Relaxed point defects in RuCa2Cl6 (C2/m)

Each is one defect in a periodic cell, named by the atoms that it adds and removes. Nearby atoms may have rearranged, and its site needn't be the most stable one. Unless it was free, the lattice is the bulk crystal's, which may come from another functional.

One Ru vacancy (Ca14Cl42Ru6, net moment 2 μB), relaxed in r2SCAN:
62
Lattice="0 -11.5388 0 -11.1192 0 -6.0292 1.1121 17.3082 -12.067" pbc="T T T"
Cl -8.636 11.413 -16.763
Cl -8.964 7.79 -16.692
Cl -8.806 15.159 -16.088
Cl -6.319 3.918 -13.584
Cl -3.563 5.772 -13.55
Cl -10.312 6.034 -13.579
Cl -6.648 7.373 -13.571
Cl -3.186 9.864 -13.583
Cl -9.811 9.702 -13.452
Cl -6.994 11.675 -13.491
Cl -3.335 13.247 -13.403
Cl -10.284 1.487 -13.341
Ca -8.948 3.788 -12.917
Ca -5.583 9.592 -12.376
Ru -5.538 5.714 -12.177
Ca -2.107 7.664 -12.238
Ru -8.954 -0.053 -12.063
Ca -2.15 3.888 -12.097
Ru -2.261 11.529 -12.081
Ca -5.61 1.906 -11.863
Ca -8.884 7.649 -11.904
Ca 1.076 13.525 -11.817
Cl -8.13 1.875 -10.851
Cl -7.577 5.502 -10.931
Cl -4.635 7.53 -10.864
Cl -1.19 9.804 -10.774
Cl -7.743 -1.691 -10.724
Cl -4.545 4.087 -10.669
Cl -4.264 11.367 -10.719
Cl -1.229 5.837 -10.613
Cl -1.38 13.21 -10.589
Cl -8.627 -7.441 -7.507
Cl -8.778 -0.068 -7.483
Cl -5.744 -5.598 -7.378
Cl -5.462 1.682 -7.427
Cl -2.264 7.46 -7.372
Cl -8.817 -4.034 -7.322
Cl -5.372 -1.76 -7.233
Cl -2.43 0.268 -7.165
Cl -1.877 3.895 -7.245
Ca -11.083 -7.755 -6.279
Ca -1.123 -1.879 -6.192
Ca -4.397 3.864 -6.233
Ru -7.746 -5.759 -6.016
Ca -7.857 1.881 -5.999
Ru -1.053 5.822 -6.034
Ca -7.9 -1.895 -5.859
Ru -4.469 0.056 -5.919
Ca -4.424 -3.822 -5.721
Ca -1.059 1.982 -5.179
Cl 0.277 4.283 -4.755
Cl -6.672 -7.477 -4.693
Cl -3.013 -5.906 -4.605
Cl -0.196 -3.933 -4.644
Cl -6.821 -4.095 -4.514
Cl -3.359 -1.603 -4.525
Cl 0.305 -0.264 -4.517
Cl -6.444 -0.003 -4.546
Cl -3.688 1.852 -4.513
Cl -1.201 -9.39 -2.008
Cl -1.043 -2.02 -1.405
Cl -1.371 -5.644 -1.333
